Relaxed point defects in H2C5Si5 (P3m1)

Each is one defect in a periodic cell, named by the atoms that it adds and removes. Nearby atoms may have rearranged, and its site needn't be the most stable one. Unless it was free, the lattice is the bulk crystal's, which may come from another functional.

One interstitial Si atom (C45H18Si46, charge +1, atomic moments summing to 0.4 μB), relaxed in r2SCAN+rVV10:
109
Lattice="9.2382 0 0 4.6191 8.0005 0 0 0 14.9639" pbc="T T T"
H 4.602 2.686 0.019
H 7.674 2.685 0.02
H 3.072 5.317 0.018
H 6.138 5.327 0.019
H 9.208 5.317 0.019
H 7.738 7.927 0.024
H 13.781 7.933 0.023
H 10.76 7.997 0.01
H 10.759 2.935 0.067
C 4.598 2.666 1.122
C 7.681 2.667 1.123
C 6.141 5.331 1.122
C 9.218 5.332 1.122
C 12.302 5.333 1.121
C 7.693 7.99 1.125
C 10.761 7.998 1.113
C 13.83 7.993 1.124
C 10.76 2.703 1.159
Si 1.52 0.882 1.678
Si 4.606 0.884 1.701
Si 7.672 0.885 1.701
Si 3.076 3.567 1.729
Si 6.137 3.552 1.705
Si 9.2 3.566 1.728
Si 4.6 6.213 1.709
Si 7.676 6.211 1.709
Si 10.758 6.219 1.696
C 1.518 0.885 3.582
C 4.597 0.88 3.598
C 7.676 0.881 3.599
C 3.062 3.549 3.613
C 6.136 3.546 3.607
C 9.21 3.548 3.613
C 4.598 6.212 3.604
C 7.675 6.211 3.604
C 10.755 6.212 3.595
Si 4.6 2.657 4.217
Si 7.677 2.658 4.218
Si 10.758 2.66 4.209
Si 6.139 5.327 4.218
Si 9.219 5.328 4.215
Si 12.297 5.329 4.214
Si 7.678 7.994 4.205
Si 10.758 7.991 4.206
Si 13.839 7.994 4.205
C 4.599 2.654 6.11
C 7.683 2.654 6.11
C 10.759 2.654 6.106
C 6.141 5.325 6.114
C 9.221 5.321 6.104
C 12.299 5.322 6.104
C 7.68 7.991 6.104
C 10.76 7.989 6.098
C 13.841 7.991 6.104
Si 3.059 1.767 6.712
Si 6.144 1.768 6.705
Si 9.227 1.766 6.714
Si 4.602 4.435 6.713
Si 7.684 4.435 6.713
Si 10.763 4.435 6.711
Si 6.144 7.108 6.715
Si 9.226 7.099 6.705
Si 12.301 7.1 6.706
C 3.065 1.763 8.629
C 6.146 1.769 8.592
C 9.228 1.763 8.632
C 4.607 4.431 8.608
C 7.686 4.432 8.609
C 10.765 4.431 8.609
C 6.148 7.102 8.632
C 9.228 7.093 8.597
C 12.304 7.093 8.597
Si 1.53 0.875 9.223
Si 4.625 0.866 9.196
Si 7.672 0.867 9.197
Si 6.149 3.544 9.221
Si 3.07 3.555 9.218
Si 9.228 3.555 9.219
Si 4.602 6.207 9.221
Si 7.698 6.207 9.223
Si 10.768 6.209 9.222
C 4.641 0.855 11.08
C 7.664 0.855 11.083
C 6.152 3.539 11.129
C 9.23 3.55 11.131
C 3.074 3.551 11.13
C 4.6 6.201 11.118
C 7.706 6.201 11.122
C 10.773 6.201 11.125
C 1.531 0.859 11.276
Si 3.149 1.779 11.63
Si 9.149 1.781 11.639
Si 6.149 1.755 11.709
Si 4.614 4.429 11.734
Si 7.685 4.428 11.736
Si 6.15 7.008 11.746
Si 9.238 7.089 11.723
Si 12.302 7.089 11.723
Si 10.768 4.429 11.752
H 3.356 1.657 13.163
H 6.144 1.722 13.203
H 8.947 1.685 13.166
H 4.61 4.43 13.229
H 7.69 4.428 13.232
H 10.763 4.492 13.244
H 6.147 6.822 13.227
H 9.228 7.132 13.219
H 12.312 7.128 13.218
Si 1.546 1.41 13.593

One interstitial Si atom (C45H18Si46, charge -1, atomic moments summing to 0.3 μB), loosely relaxed in r2SCAN+rVV10:
109
Lattice="9.2382 0 0 4.6191 8.0005 0 0 0 14.9639" pbc="T T T"
H 3.078 5.297 0.046
H 4.647 7.987 0.047
H 10.746 7.986 0.048
H 4.735 2.659 0.128
H 7.7 2.672 0.071
H 10.643 2.671 0.138
H 6.19 5.286 0.072
H 9.201 5.284 0.073
H 7.703 7.907 0.168
C 3.079 5.306 1.148
C 4.623 7.972 1.15
C 4.645 2.639 1.226
C 7.698 2.643 1.173
C 10.746 2.648 1.237
C 6.163 5.294 1.174
C 9.231 5.295 1.176
C 10.774 7.971 1.151
C 7.701 7.919 1.269
Si 7.696 0.856 1.724
Si 3.076 3.526 1.732
Si 4.618 6.19 1.725
Si 10.772 6.189 1.726
Si 1.54 0.849 1.753
Si 4.615 0.846 1.757
Si 6.164 3.526 1.777
Si 9.222 3.529 1.783
Si 7.694 6.167 1.789
C 1.53 0.856 3.649
C 7.692 0.859 3.627
C 3.073 3.526 3.636
C 4.614 6.191 3.628
C 10.768 6.191 3.628
C 4.616 0.856 3.65
C 6.159 3.528 3.659
C 9.221 3.529 3.663
C 7.691 6.173 3.669
Si 1.535 2.639 4.247
Si 4.615 2.639 4.247
Si 3.075 5.306 4.24
Si 4.614 7.973 4.244
Si 7.694 7.969 4.248
Si 10.775 7.973 4.245
Si 7.693 2.639 4.258
Si 6.155 5.303 4.26
Si 9.233 5.304 4.261
C 1.538 2.648 6.129
C 4.617 2.648 6.129
C 7.696 2.645 6.134
C 3.078 5.314 6.127
C 6.155 5.314 6.135
C 9.238 5.314 6.135
C 4.616 7.98 6.128
C 7.697 7.981 6.13
C 10.778 7.98 6.129
Si 3.08 1.763 6.74
Si 6.159 1.763 6.741
Si 9.238 1.763 6.741
Si 4.622 4.428 6.74
Si 7.699 4.428 6.747
Si 10.776 4.429 6.74
Si 6.161 7.094 6.739
Si 9.238 7.094 6.739
Si 12.319 7.095 6.742
C 3.082 1.776 8.615
C 6.165 1.773 8.616
C 9.237 1.773 8.616
C 4.629 4.441 8.614
C 7.702 4.436 8.633
C 10.774 4.442 8.614
C 6.165 7.099 8.612
C 9.239 7.099 8.613
C 12.321 7.104 8.621
Si 1.539 0.88 9.222
Si 4.631 0.881 9.225
Si 7.704 0.886 9.247
Si 6.162 3.55 9.248
Si 9.247 3.55 9.248
Si 3.085 3.571 9.227
Si 4.627 6.221 9.241
Si 7.705 6.219 9.247
Si 10.782 6.221 9.242
C 1.538 0.886 11.08
C 4.641 0.886 11.083
C 7.706 0.896 11.136
C 3.089 3.609 11.083
C 6.165 3.558 11.146
C 9.25 3.558 11.146
C 4.632 6.238 11.124
C 7.708 6.227 11.146
C 10.784 6.238 11.125
Si 3.086 1.81 11.669
Si 6.15 1.77 11.736
Si 9.261 1.769 11.736
Si 7.705 4.444 11.744
Si 4.62 4.461 11.731
Si 10.79 4.459 11.735
Si 6.164 7.132 11.729
Si 9.247 7.13 11.733
Si 12.324 7.116 11.728
H 6.153 1.742 13.23
H 9.248 1.739 13.229
H 7.703 4.442 13.241
H 4.646 4.522 13.219
H 10.751 4.525 13.223
H 6.136 7.12 13.222
H 9.271 7.111 13.227
H 12.326 7.105 13.225
Si 3.028 1.774 13.839
H 3.108 3.261 13.993

One interstitial Si atom (C45H18Si46, charge -3, atomic moments summing to 0.4 μB), loosely relaxed in r2SCAN+rVV10:
109
Lattice="9.2382 0 0 4.6191 8.0005 0 0 0 14.9639" pbc="T T T"
C 0.011 0.015 1.08
C 3.095 0.014 1.064
C 6.169 0.008 1.051
C 1.553 2.687 1.089
C 4.62 2.692 1.056
C 7.704 2.687 1.068
C 6.161 5.352 1.084
C 9.253 5.358 1.06
C 12.325 5.353 1.099
Si 4.64 0.915 1.64
Si 1.553 0.898 1.667
Si 7.697 0.901 1.657
Si 3.092 3.573 1.696
Si 6.154 3.564 1.666
Si 9.241 3.581 1.658
Si 4.622 6.242 1.698
Si 7.706 6.23 1.661
Si 10.783 6.24 1.686
C 1.58 0.883 3.545
C 4.654 0.917 3.516
C 7.68 0.883 3.525
C 6.148 3.548 3.535
C 9.239 3.597 3.53
C 3.083 3.569 3.579
C 4.616 6.25 3.58
C 7.706 6.219 3.551
C 10.78 6.236 3.584
Si 3.138 0.017 4.124
Si 6.17 0.023 4.2
Si 9.245 0.08 4.231
Si 4.619 2.678 4.218
Si 7.731 2.656 4.188
Si 10.739 2.653 4.2
Si 3.092 5.349 4.216
Si 6.153 5.322 4.161
Si 9.248 5.337 4.196
C 3.292 0.027 5.925
C 6.157 5.239 6.003
C 6.164 0.013 6.109
C 9.023 0.072 6.072
Si 9.159 1.884 6.061
C 1.584 2.703 6.076
C 4.574 2.661 6.146
C 7.576 2.745 6.079
C 9.271 5.304 6.095
C 12.322 5.351 6.123
Si 6.131 1.793 6.743
Si 10.802 4.437 6.734
Si 4.625 4.458 6.728
Si 7.693 4.455 6.744
Si 6.822 6.784 6.728
Si 9.286 7.098 6.723
Si 3.002 1.689 6.777
Si 12.261 7.12 6.755
Si 0.837 0.195 7.564
C 7.698 4.38 8.643
C 10.77 4.42 8.649
C 9.258 7.135 8.644
C 3.097 1.765 8.729
C 6.17 1.768 8.666
C 4.627 4.474 8.66
C 12.272 7.094 8.694
C 9.276 1.65 8.809
Si 7.641 6.246 9.06
Si 9.229 3.48 9.233
C 6.01 7.207 9.216
Si 4.64 0.886 9.296
Si 7.69 0.868 9.34
Si 6.163 3.549 9.266
Si 3.097 3.553 9.276
Si 10.739 6.209 9.287
Si 4.541 6.213 9.425
Si 1.591 0.967 9.61
C 7.694 6.212 11.149
C 4.616 0.883 11.214
C 9.226 3.54 11.165
C 3.073 3.551 11.198
C 6.145 3.554 11.182
C 10.743 6.204 11.2
C 7.682 0.864 11.259
C 4.532 6.18 11.337
C 1.559 0.953 11.491
Si 7.693 4.463 11.745
Si 6.146 1.775 11.805
Si 4.598 4.408 11.842
Si 10.752 4.424 11.774
Si 6.148 7.075 11.767
Si 9.19 7.083 11.775
Si 3.128 1.812 11.908
Si 9.193 1.808 11.882
Si 12.248 7.087 11.87
H 7.691 4.41 13.248
H 6.126 1.818 13.303
H 4.624 4.277 13.333
H 10.747 4.399 13.275
H 6.188 6.956 13.279
H 9.211 7.104 13.28
H 3.314 1.913 13.386
H 9.055 1.901 13.37
H 12.157 7.115 13.365
H 4.595 2.714 14.92
H 7.703 2.69 14.932
H 6.143 5.368 14.947
H 9.27 5.387 14.923
H 4.638 7.996 14.942
H 7.712 7.996 14.926
H 10.779 7.966 14.914
H 1.569 2.69 14.951
H 12.321 5.352 14.961

One interstitial C atom (C46H18Si45, charge +2), loosely relaxed in r2SCAN+rVV10:
109
Lattice="9.2382 0 0 4.6191 8.0005 0 0 0 14.9639" pbc="T T T"
H 7.674 2.674 0.041
H 6.153 5.304 0.04
H 9.183 5.297 0.049
H 12.285 5.305 0.031
H 10.74 7.983 0.031
H 13.821 7.977 0.018
H 4.679 2.7 0.061
H 10.673 2.757 0.112
H 7.738 7.866 0.102
C 7.671 2.652 1.145
C 6.134 5.315 1.144
C 12.289 5.316 1.134
C 10.75 7.981 1.134
C 13.833 7.984 1.124
C 4.597 2.653 1.158
C 10.735 2.668 1.197
C 9.205 5.312 1.152
C 7.681 7.961 1.189
Si 1.51 0.869 1.715
Si 4.596 0.865 1.729
Si 7.668 0.868 1.708
Si 3.048 3.544 1.731
Si 6.131 3.537 1.734
Si 4.588 6.202 1.708
Si 10.744 6.2 1.712
Si 9.196 3.542 1.754
Si 7.668 6.19 1.75
C 1.501 0.862 3.621
C 4.583 0.864 3.626
C 7.662 0.864 3.616
C 3.044 3.531 3.628
C 6.122 3.531 3.629
C 9.192 3.533 3.643
C 4.582 6.198 3.616
C 7.659 6.189 3.64
C 10.737 6.196 3.617
Si 4.585 2.644 4.221
Si 7.659 2.642 4.226
Si 10.74 2.644 4.222
Si 6.121 5.308 4.225
Si 9.202 5.31 4.232
Si 12.28 5.312 4.218
Si 7.662 7.975 4.222
Si 10.743 7.976 4.218
Si 13.822 7.977 4.217
C 4.583 2.643 6.12
C 7.655 2.641 6.129
C 10.738 2.642 6.13
C 6.118 5.305 6.128
C 9.201 5.31 6.131
C 12.28 5.309 6.122
C 7.66 7.974 6.13
C 10.74 7.977 6.122
C 13.819 7.976 6.134
Si 3.05 1.759 6.706
Si 6.117 1.755 6.716
Si 9.195 1.761 6.705
Si 4.581 4.417 6.715
Si 7.662 4.422 6.712
Si 10.744 4.426 6.718
Si 6.124 7.08 6.704
Si 9.206 7.089 6.718
Si 12.275 7.085 6.71
C 3.052 1.761 8.609
C 6.113 1.758 8.624
C 4.581 4.412 8.623
C 7.657 4.419 8.628
C 10.745 4.427 8.628
C 9.207 7.09 8.629
C 12.272 7.083 8.622
C 9.187 1.762 8.654
C 6.121 7.072 8.651
Si 1.525 0.878 9.129
Si 7.623 0.849 9.199
Si 4.585 0.866 9.236
Si 3.044 3.537 9.234
Si 6.119 3.531 9.242
Si 9.206 3.574 9.203
Si 4.549 6.175 9.198
Si 7.698 6.185 9.203
Si 10.74 6.201 9.248
C 1.499 0.865 11.056
C 4.582 0.868 11.142
C 3.043 3.535 11.137
C 7.637 0.858 11.152
C 6.123 3.534 11.152
C 9.203 3.557 11.158
C 4.561 6.184 11.152
C 7.68 6.192 11.16
C 10.744 6.204 11.156
Si 9.182 1.759 11.263
Si 6.114 7.07 11.266
Si 3.04 1.755 11.695
Si 6.1 1.766 11.766
Si 4.58 4.397 11.763
Si 7.64 4.41 11.779
Si 10.76 4.431 11.767
Si 9.216 7.103 11.77
Si 12.27 7.084 11.775
H 6.117 1.746 13.256
H 4.567 4.418 13.254
H 7.668 4.424 13.266
H 10.737 4.437 13.256
H 9.204 7.081 13.26
H 12.288 7.092 13.262
C 2.625 1.563 13.457
H 2.429 0.498 13.634
H 1.652 2.058 13.573
H 3.3 1.934 14.221

One interstitial C atom (C46H18Si45, charge +4), relaxed in r2SCAN+rVV10:
109
Lattice="9.2382 0 0 4.6191 8.0005 0 0 0 14.9639" pbc="T T T"
H 3.025 0.049 0.042
H 1.559 2.592 0.042
H 0.125 0.068 0.074
C 3.116 0.014 1.148
C 6.207 0.013 1.083
C 1.572 2.688 1.148
C 4.653 2.685 1.079
C 7.72 2.677 1.096
C 6.18 5.344 1.097
C 3.116 5.365 1.084
C 9.275 5.353 1.068
C 0.051 0.027 1.181
Si 1.587 0.914 1.629
Si 4.679 0.912 1.63
Si 3.132 3.592 1.631
Si 9.236 3.583 1.628
Si 7.724 6.203 1.629
Si 10.809 6.238 1.649
Si 7.721 0.909 1.68
Si 6.181 3.565 1.669
Si 4.651 6.227 1.681
C 4.67 0.899 3.553
C 7.717 0.903 3.594
C 3.116 3.588 3.555
C 6.162 3.554 3.593
C 9.204 3.586 3.556
C 4.643 6.225 3.595
C 7.71 6.173 3.556
C 10.791 6.227 3.576
C 1.601 0.922 3.85
Si 10.771 2.856 4.049
Si 7.861 7.897 4.049
Si 4.637 2.674 4.206
Si 7.691 2.673 4.216
Si 6.163 5.319 4.216
Si 9.26 5.344 4.183
Si 3.093 5.353 4.195
Si 10.804 7.999 4.194
Si 13.761 7.941 4.266
C 2.01 1.16 5.267
C 2.883 0.186 5.975
C 1.602 2.404 5.978
C 6.119 0.011 6.094
C 4.655 2.685 6.116
C 7.711 2.671 6.111
C 3.071 5.292 6.095
C 6.171 5.338 6.111
C 9.225 5.324 6.088
C 13.76 7.943 6.142
Si 9.134 1.698 6.796
Si 6.173 1.783 6.768
Si 7.689 4.437 6.769
Si 4.632 4.453 6.768
Si 10.783 4.524 6.773
Si 6.037 7.057 6.797
Si 9.312 7.072 6.775
Si 12.249 7.071 6.784
Si 3.223 1.86 6.898
C 6.157 1.773 8.641
C 9.237 1.765 8.641
C 4.616 4.444 8.641
C 7.692 4.439 8.638
C 10.767 4.404 8.613
C 6.148 7.114 8.64
C 9.2 7.12 8.614
C 12.291 7.095 8.646
C 3.083 1.779 8.694
Si 1.529 0.882 9.302
Si 4.636 0.889 9.309
Si 7.683 0.877 9.295
Si 9.217 3.543 9.286
Si 3.089 3.569 9.31
Si 6.157 3.554 9.293
Si 4.602 6.214 9.295
Si 7.677 6.209 9.286
Si 10.762 6.212 9.276
C 1.538 0.888 11.178
C 4.62 0.882 11.184
C 7.696 0.885 11.176
C 9.234 3.549 11.168
C 3.074 3.56 11.185
C 6.155 3.554 11.177
C 4.614 6.223 11.176
C 7.691 6.223 11.168
C 10.76 6.212 11.153
Si 3.075 1.775 11.788
Si 6.157 1.776 11.792
Si 9.232 1.772 11.786
Si 4.617 4.444 11.792
Si 7.693 4.441 11.782
Si 10.764 4.439 11.785
Si 6.152 7.108 11.786
Si 9.226 7.101 11.786
Si 12.303 7.103 11.774
H 3.073 1.774 13.283
H 6.164 1.776 13.286
H 9.229 1.777 13.282
H 4.62 4.449 13.286
H 7.7 4.444 13.276
H 10.755 4.463 13.279
H 6.154 7.103 13.282
H 9.244 7.082 13.279
H 12.272 7.084 13.267
H 6.231 0.013 14.943
H 4.669 2.695 14.938
H 3.129 5.385 14.944
H 9.283 5.358 14.927
H 7.69 2.662 14.956
H 6.152 5.326 14.956

One interstitial C atom (C46H18Si45, charge -2), loosely relaxed in r2SCAN+rVV10:
109
Lattice="9.2382 0 0 4.6191 8.0005 0 0 0 14.9639" pbc="T T T"
H 6.183 0.022 0.05
H 3.106 5.368 0.049
H 0.061 0.026 0.07
H 1.567 2.669 0.051
H 4.647 2.697 0.05
H 7.714 2.693 0.052
H 6.224 5.356 0.081
H 9.254 5.376 0.05
C 3.104 0.032 1.196
C 6.182 0.032 1.152
C 9.255 0.04 1.185
C 1.564 2.69 1.153
C 4.648 2.694 1.153
C 7.72 2.695 1.155
C 3.107 5.364 1.152
C 6.193 5.353 1.182
C 9.26 5.364 1.153
Si 1.604 0.885 1.708
Si 4.591 0.887 1.693
Si 7.721 0.912 1.731
Si 3.102 3.575 1.718
Si 6.179 3.583 1.736
Si 9.263 3.582 1.72
Si 4.65 6.259 1.725
Si 7.721 6.307 1.704
Si 10.795 6.253 1.72
C 1.543 0.922 3.64
C 4.653 0.92 3.63
C 7.712 0.915 3.635
C 3.099 3.577 3.626
C 6.177 3.575 3.635
C 9.256 3.579 3.626
C 4.638 6.244 3.634
C 7.719 6.228 3.638
C 10.795 6.247 3.627
Si 0.022 0.032 4.235
Si 3.101 0.026 4.196
Si 6.175 0.034 4.236
Si 1.557 2.685 4.235
Si 4.646 2.683 4.234
Si 7.719 2.691 4.236
Si 3.101 5.359 4.234
Si 6.187 5.358 4.236
Si 9.252 5.359 4.235
C 0.019 0.025 6.132
C 3.101 0.026 6.115
C 6.183 0.025 6.131
C 1.563 2.696 6.131
C 4.643 2.694 6.13
C 7.722 2.694 6.13
C 3.101 5.359 6.13
C 6.18 5.358 6.131
C 9.263 5.359 6.131
Si 3.106 1.802 6.733
Si 6.185 1.806 6.745
Si 9.263 1.805 6.744
Si 4.645 4.471 6.741
Si 7.723 4.475 6.743
Si 10.802 4.473 6.744
Si 6.185 7.142 6.739
Si 9.26 7.144 6.735
Si 12.341 7.141 6.744
C 3.11 1.806 8.619
C 6.191 1.807 8.64
C 9.264 1.807 8.631
C 4.645 4.47 8.625
C 7.725 4.475 8.629
C 10.805 4.475 8.628
C 6.182 7.142 8.625
C 9.264 7.146 8.621
C 12.341 7.142 8.629
Si 3.107 3.583 9.247
Si 1.573 0.923 9.256
Si 4.648 0.92 9.254
Si 7.734 0.916 9.271
Si 6.189 3.591 9.257
Si 9.267 3.587 9.257
Si 4.642 6.249 9.253
Si 7.727 6.258 9.257
Si 10.801 6.256 9.253
C 1.579 0.93 11.123
C 3.105 3.581 11.136
C 9.266 3.588 11.139
C 4.628 6.238 11.12
C 7.724 6.265 11.125
C 10.798 6.257 11.136
C 4.654 0.924 11.15
C 7.738 0.917 11.178
C 6.192 3.591 11.157
Si 3.098 1.801 11.747
Si 4.64 4.479 11.742
Si 10.801 4.477 11.732
Si 9.251 7.134 11.747
Si 6.191 1.809 11.759
Si 9.289 1.799 11.786
Si 7.729 4.499 11.753
Si 6.141 7.149 11.813
Si 12.355 7.128 11.776
H 3.106 1.817 13.239
H 4.589 4.418 13.231
H 7.753 4.474 13.245
H 10.81 4.478 13.228
H 9.263 7.134 13.238
H 6.171 1.815 13.253
H 9.262 1.933 13.264
H 12.219 7.074 13.253
C 5.83 7.203 13.521
H 5.248 6.357 13.887
H 6.562 7.586 14.24

One interstitial C atom (C46H18Si45, charge -4), loosely relaxed in r2SCAN+rVV10:
109
Lattice="9.2382 0 0 4.6191 8.0005 0 0 0 14.9639" pbc="T T T"
H 7.734 2.635 0.036
H 10.737 2.638 0.033
H 4.616 2.663 0.02
H 9.232 5.324 0.033
H 6.141 5.368 0.031
H 12.33 5.366 0.028
H 7.644 7.963 0.022
H 10.827 7.965 0.021
C 1.536 2.655 1.136
C 4.617 2.661 1.123
C 7.698 2.654 1.14
C 3.081 5.333 1.131
C 6.151 5.334 1.134
C 9.235 5.324 1.137
C 7.69 7.996 1.131
C 10.782 7.995 1.13
C 13.855 7.999 1.263
Si 1.493 0.854 1.703
Si 4.615 0.871 1.689
Si 7.736 0.853 1.705
Si 9.233 3.537 1.712
Si 3.069 3.55 1.696
Si 6.16 3.55 1.697
Si 7.687 6.22 1.705
Si 10.777 6.219 1.704
Si 4.614 6.269 1.702
C 1.555 0.886 3.628
C 4.611 0.873 3.596
C 7.666 0.887 3.631
C 3.071 3.543 3.6
C 6.153 3.544 3.601
C 9.231 3.539 3.616
C 4.611 6.183 3.627
C 7.69 6.208 3.61
C 10.77 6.208 3.609
Si 1.542 2.649 4.235
Si 7.686 2.649 4.236
Si 4.614 2.652 4.213
Si 3.08 5.32 4.232
Si 6.147 5.321 4.232
Si 9.233 5.322 4.234
Si 4.613 7.989 4.191
Si 7.695 7.994 4.233
Si 10.77 7.994 4.234
C 4.616 2.65 6.09
C 1.54 2.658 6.117
C 7.693 2.658 6.117
C 3.072 5.321 6.11
C 6.161 5.321 6.111
C 9.236 5.321 6.118
C 4.616 7.988 6.099
C 7.704 7.983 6.116
C 10.767 7.983 6.116
Si 3.084 1.763 6.744
Si 6.154 1.764 6.744
Si 9.238 1.763 6.749
Si 4.619 4.43 6.729
Si 6.157 7.107 6.75
Si 12.319 7.106 6.749
Si 7.698 4.435 6.755
Si 10.779 4.434 6.754
Si 9.238 7.098 6.768
C 3.089 1.763 8.611
C 6.154 1.764 8.611
C 9.24 1.769 8.612
C 4.622 4.426 8.581
C 7.699 4.435 8.614
C 10.783 4.433 8.615
C 6.16 7.112 8.612
C 9.241 7.093 8.643
C 12.32 7.11 8.611
Si 3.089 3.548 9.245
Si 6.16 3.548 9.246
Si 1.538 0.888 9.287
Si 4.624 0.872 9.281
Si 7.708 0.887 9.286
Si 9.243 3.541 9.295
Si 4.623 6.212 9.264
Si 7.682 6.214 9.302
Si 10.803 6.212 9.303
C 1.579 0.926 11.125
C 7.672 0.923 11.123
C 9.247 3.535 11.134
C 3.1 3.552 11.12
C 6.157 3.553 11.121
C 4.625 6.204 11.069
C 4.626 0.869 11.182
C 7.674 6.214 11.155
C 10.815 6.207 11.157
Si 3.076 1.776 11.745
Si 6.173 1.774 11.746
Si 7.725 4.432 11.706
Si 10.763 4.43 11.707
Si 4.623 4.493 11.684
Si 9.244 7.055 11.772
Si 9.242 1.512 12.036
Si 6.099 7.227 12.012
Si 12.388 7.227 12.014
C 4.625 7.78 13.06
H 3.086 1.886 13.24
H 6.155 1.886 13.24
H 7.682 4.414 13.212
H 10.808 4.406 13.213
H 4.621 4.453 13.191
H 7.134 7.491 13.172
H 11.342 7.51 13.16
H 9.214 2.346 13.308
H 9.238 6.996 13.257
H 4.636 7.901 14.144

One interstitial C atom (C46H18Si45, charge +1, atomic moments summing to 0.4 μB), loosely relaxed in r2SCAN+rVV10:
109
Lattice="9.2382 0 0 4.6191 8.0005 0 0 0 14.9639" pbc="T T T"
H 7.671 2.676 0.039
H 6.148 5.311 0.037
H 9.183 5.296 0.045
H 12.284 5.305 0.028
H 10.739 7.976 0.027
H 13.833 7.969 0.016
H 4.685 2.705 0.063
H 10.675 2.744 0.113
H 7.716 7.877 0.094
C 7.67 2.651 1.143
C 6.133 5.313 1.141
C 9.203 5.31 1.148
C 12.287 5.315 1.131
C 10.749 7.979 1.13
C 13.832 7.983 1.122
C 4.598 2.653 1.158
C 10.734 2.666 1.199
C 7.678 7.963 1.183
Si 1.509 0.867 1.717
Si 4.594 0.863 1.725
Si 7.667 0.866 1.705
Si 3.048 3.542 1.73
Si 6.131 3.537 1.734
Si 4.587 6.201 1.707
Si 7.666 6.191 1.745
Si 10.743 6.198 1.711
Si 9.196 3.541 1.753
C 1.5 0.861 3.617
C 4.582 0.863 3.62
C 7.661 0.862 3.609
C 3.043 3.529 3.625
C 6.122 3.53 3.625
C 9.19 3.531 3.64
C 4.58 6.195 3.61
C 7.659 6.188 3.633
C 10.736 6.194 3.613
Si 4.584 2.641 4.225
Si 7.658 2.64 4.23
Si 10.739 2.642 4.225
Si 6.12 5.307 4.226
Si 9.2 5.309 4.234
Si 12.28 5.311 4.221
Si 7.661 7.973 4.223
Si 10.742 7.974 4.22
Si 13.82 7.975 4.219
C 4.581 2.64 6.118
C 7.656 2.639 6.125
C 10.737 2.64 6.124
C 6.117 5.303 6.116
C 9.199 5.308 6.126
C 12.279 5.307 6.118
C 7.66 7.973 6.117
C 10.739 7.974 6.117
C 13.817 7.974 6.12
Si 3.046 1.753 6.714
Si 6.118 1.752 6.72
Si 9.196 1.754 6.713
Si 4.582 4.418 6.72
Si 7.659 4.422 6.719
Si 10.742 4.423 6.719
Si 6.123 7.079 6.708
Si 9.202 7.088 6.724
Si 12.278 7.085 6.716
C 3.045 1.752 8.61
C 6.113 1.755 8.622
C 9.191 1.754 8.641
C 4.582 4.415 8.615
C 7.654 4.422 8.622
C 10.742 4.425 8.619
C 6.12 7.069 8.603
C 9.199 7.087 8.622
C 12.278 7.08 8.618
Si 1.521 0.839 9.164
Si 7.63 0.847 9.198
Si 4.583 0.86 9.234
Si 3.045 3.535 9.226
Si 6.118 3.533 9.239
Si 9.201 3.565 9.199
Si 4.58 6.189 9.226
Si 7.665 6.2 9.233
Si 10.738 6.202 9.24
C 1.503 0.837 11.066
C 4.584 0.865 11.136
C 7.643 0.856 11.15
C 3.041 3.534 11.121
C 6.121 3.533 11.145
C 4.571 6.186 11.134
C 7.666 6.195 11.143
C 10.741 6.204 11.14
C 9.203 3.548 11.152
Si 9.202 1.745 11.275
Si 3.033 1.753 11.678
Si 4.573 4.411 11.743
Si 10.759 4.431 11.745
Si 6.107 7.064 11.718
Si 6.102 1.764 11.754
Si 7.642 4.424 11.759
Si 9.2 7.088 11.75
Si 12.281 7.066 11.755
H 6.116 1.747 13.247
H 4.564 4.408 13.238
H 10.74 4.449 13.236
H 9.208 7.081 13.245
H 12.274 7.083 13.246
H 7.665 4.418 13.25
C 2.652 1.612 13.453
H 1.687 2.129 13.548
H 2.425 0.554 13.64
H 3.332 1.985 14.208
